Relaxed crystal structures

WIrPt (Pnma), relaxed in r2SCAN:
{"group": "Pnma", "cell": {"a": 4.806, "b": 4.437, "c": 8.395}, "sites": [["Pt", "4c", 0.3316, 0.25, 0.0082], ["W", "4c", 0.3302, 0.25, 0.3398], ["Ir", "4c", 0.3435, 0.25, 0.6685]]}

WOsPt (Pnma), relaxed in r2SCAN:
{"group": "Pnma", "cell": {"a": 4.865, "b": 4.388, "c": 8.366}, "sites": [["Pt", "4c", 0.338, 0.25, 0.0063], ["W", "4c", 0.3394, 0.25, 0.3417], ["Os", "4c", 0.3464, 0.25, 0.6736]]}

WOsPt (Pnma), relaxed in r2SCAN:
{"group": "Pnma", "cell": {"a": 4.793, "b": 4.436, "c": 8.395}, "sites": [["Os", "4c", 0.3303, 0.25, 0.0069], ["W", "4c", 0.3235, 0.25, 0.3421], ["Pt", "4c", 0.3381, 0.25, 0.6693]]}

UPtSi (Pnma), no spin, relaxed in r2SCAN:
{"group": "Pnma", "cell": {"a": 7.003, "b": 4.272, "c": 7.324}, "sites": [["U", "4c", 1.0108, 0.25, 0.1999], ["Pt", "4c", 0.3005, 0.25, 0.9173], ["Si", "4c", 0.1979, 0.25, 0.5903]]}

WOsPt (P21/m), relaxed in r2SCAN:
{"group": "P2_1/m", "cell": {"a": 4.834, "b": 4.413, "c": 8.387, "beta": 90.25}, "sites": [["Pt", "2e", 0.3302, 0.25, 0.0021], ["Os", "2e", 0.8335, 0.25, 0.4996], ["W", "2e", 0.327, 0.25, 0.3451], ["W", "2e", 0.828, 0.25, 0.1708], ["Os", "2e", 0.3391, 0.25, 0.6669], ["Pt", "2e", 0.8387, 0.25, 0.8302]]}

WOsPt (Pnma), relaxed in r2SCAN:
{"group": "Pnma", "cell": {"a": 5.494, "b": 3.927, "c": 8.343}, "sites": [["W", "4c", 0.1183, 0.25, 0.2609], ["Os", "4c", 0.1144, 0.25, 0.5812], ["Pt", "4c", 0.127, 0.25, 0.9132]]}
